Relaxed structures: Ge0.875Sn0.125/Si0.71875Ge0.1875Sn0.09375 on Si0.71875Ge0.1875Sn0.09375(001)

Each layer is strained to the substrate's lattice, and an alloy is one quasirandom cell.

Bulk Ge0.875Sn0.125, strained in its (001) plane (28 Ge and 4 Sn atoms), relaxed in r2SCAN+rVV10:
32
Lattice="7.8857 0 0 0 7.8857 0 0 0 11.8202" pbc="T T T"
Ge 0.02 0.007 0.739
Ge 0.033 3.942 0.755
Ge 3.927 7.827 0.847
Ge 3.914 4.001 0.864
Ge 1.939 3.955 2.237
Ge 5.949 3.971 2.217
Ge 1.94 7.871 2.243
Ge 5.949 7.853 2.219
Ge 1.89 1.986 3.596
Ge 6.001 1.969 3.617
Ge 1.958 5.893 3.693
Ge 5.932 5.91 3.718
Ge 0.034 1.991 5.117
Sn 3.917 1.984 5.132
Ge 0.02 5.895 5.141
Ge 3.926 5.885 5.155
Ge 0.098 7.883 6.512
Ge 0.023 3.948 6.602
Ge 3.824 7.8 6.624
Ge 3.931 4.008 6.714
Sn 5.94 0.049 8.037
Ge 5.954 3.918 8.054
Ge 1.941 3.975 8.133
Ge 1.924 7.847 8.119
Ge 1.893 1.966 9.515
Ge 6.01 2.065 9.586
Ge 1.946 5.913 9.64
Sn 5.911 5.846 9.727
Ge 0.025 1.99 11.085
Sn 3.935 1.984 11.09
Ge 0.097 5.907 11.188
Ge 3.825 5.903 11.206

Bulk Si0.71875Ge0.1875Sn0.09375, strained in its (001) plane (6 Ge, 23 Si and 3 Sn atoms), relaxed in r2SCAN+rVV10:
32
Lattice="7.8857 0 0 0 7.8857 0 0 0 11.1273" pbc="T T T"
Si 3.988 0.004 0.743
Si 3.923 3.935 0.729
Sn 0.032 4.042 0.768
Si 7.838 7.789 0.796
Si 5.901 0.008 2.109
Ge 1.984 7.863 2.125
Ge 5.797 3.921 2.204
Si 2.1 3.951 2.225
Si 5.899 1.906 3.508
Si 1.989 1.972 3.533
Ge 5.884 5.974 3.528
Si 2.006 5.902 3.556
Si 7.864 1.953 4.848
Si 3.965 1.93 4.874
Si 0.005 5.928 4.874
Si 3.938 5.945 4.893
Si 4.055 3.955 6.139
Si 7.765 3.936 6.157
Si 3.942 7.867 6.236
Si 0.002 0.007 6.253
Si 2.005 0.007 7.574
Sn 1.978 3.944 7.603
Si 5.895 3.97 7.597
Si 5.881 7.876 7.583
Si 5.802 1.969 8.879
Si 2.096 1.835 8.988
Si 5.912 5.941 8.986
Ge 1.959 6.058 9.094
Sn 7.866 1.847 10.332
Ge 3.969 1.95 10.446
Si 7.831 6.053 10.379
Ge 3.985 5.933 10.477

A superlattice of the two layers (52 Ge, 35 Si and 9 Sn atoms), relaxed in r2SCAN:
96
Lattice="7.8857 0 0 0 7.8857 0 0 0 34.4212" pbc="T T T"
Ge 3.959 3.917 0.733
Ge 7.877 3.956 0.683
Ge 0.017 7.851 0.698
Ge 3.941 0.006 0.805
Ge 1.955 3.953 2.118
Ge 5.938 3.943 2.181
Ge 1.946 7.86 2.198
Ge 5.953 7.862 2.191
Ge 1.88 1.998 3.525
Ge 6.015 1.961 3.601
Ge 1.982 5.871 3.627
Ge 5.913 5.9 3.665
Ge 0.049 1.99 5.088
Sn 3.905 1.981 5.084
Ge 0.025 5.882 5.072
Ge 3.926 5.876 5.127
Ge 0.102 7.867 6.47
Ge 0.026 3.951 6.564
Ge 3.819 7.8 6.594
Ge 3.93 3.996 6.686
Sn 5.942 0.045 8.014
Ge 5.961 3.919 8.024
Ge 1.936 3.973 8.105
Ge 1.92 7.84 8.098
Ge 1.885 1.967 9.496
Ge 6.017 2.072 9.569
Ge 1.94 5.904 9.623
Sn 5.915 5.837 9.716
Ge 0.027 1.992 11.088
Sn 3.931 2.006 11.07
Ge 0.101 5.899 11.193
Ge 3.817 5.88 11.189
Ge 0.016 0.006 12.567
Ge 0.046 3.941 12.605
Ge 3.924 7.825 12.609
Ge 3.891 4.001 12.713
Ge 5.944 3.978 14.05
Ge 5.91 7.848 14.012
Ge 1.971 7.876 14.036
Ge 1.932 3.954 14.143
Ge 5.957 1.954 15.416
Ge 1.914 1.934 15.469
Ge 5.907 5.932 15.543
Ge 1.969 5.954 15.555
Ge 7.87 1.855 16.898
Sn 3.944 1.982 17.041
Ge 3.937 5.921 17.048
Ge 7.88 6.035 16.957
Si 7.863 0.018 18.419
Sn 0.026 3.929 18.43
Si 3.91 4.038 18.546
Si 3.956 7.806 18.519
Si 5.93 0.018 19.797
Ge 5.827 3.94 19.944
Ge 1.947 7.882 19.866
Si 2.055 3.963 19.974
Si 5.894 1.907 21.229
Si 1.992 1.984 21.283
Si 1.956 5.917 21.297
Ge 5.939 5.999 21.254
Si 3.97 1.934 22.616
Si 7.858 1.955 22.586
Si 3.944 5.961 22.587
Si 0.005 5.941 22.657
Si 7.763 3.933 23.91
Si 4.059 3.973 23.863
Si 0.002 0.021 24.014
Si 3.945 7.865 23.971
Si 2.011 0.01 25.325
Sn 1.985 3.946 25.348
Si 5.891 3.974 25.342
Si 5.879 7.879 25.335
Si 5.801 1.973 26.63
Si 2.1 1.836 26.743
Si 5.915 5.942 26.739
Ge 1.961 6.06 26.85
Sn 7.865 1.848 28.095
Si 7.829 6.053 28.142
Ge 3.976 1.947 28.201
Ge 3.993 5.934 28.235
Si 4.002 0.005 29.633
Si 3.929 3.929 29.607
Sn 0.039 4.044 29.667
Si 7.83 7.787 29.697
Si 5.896 0.002 31.038
Ge 1.996 7.858 31.003
Si 2.121 3.947 31.113
Ge 5.791 3.912 31.095
Si 5.902 1.918 32.433
Si 1.999 1.962 32.413
Si 2.036 5.902 32.44
Ge 5.863 5.945 32.448
Si 0.009 1.961 33.741
Si 0.028 5.904 33.714
Si 3.948 1.928 33.783
Si 3.926 5.936 33.852
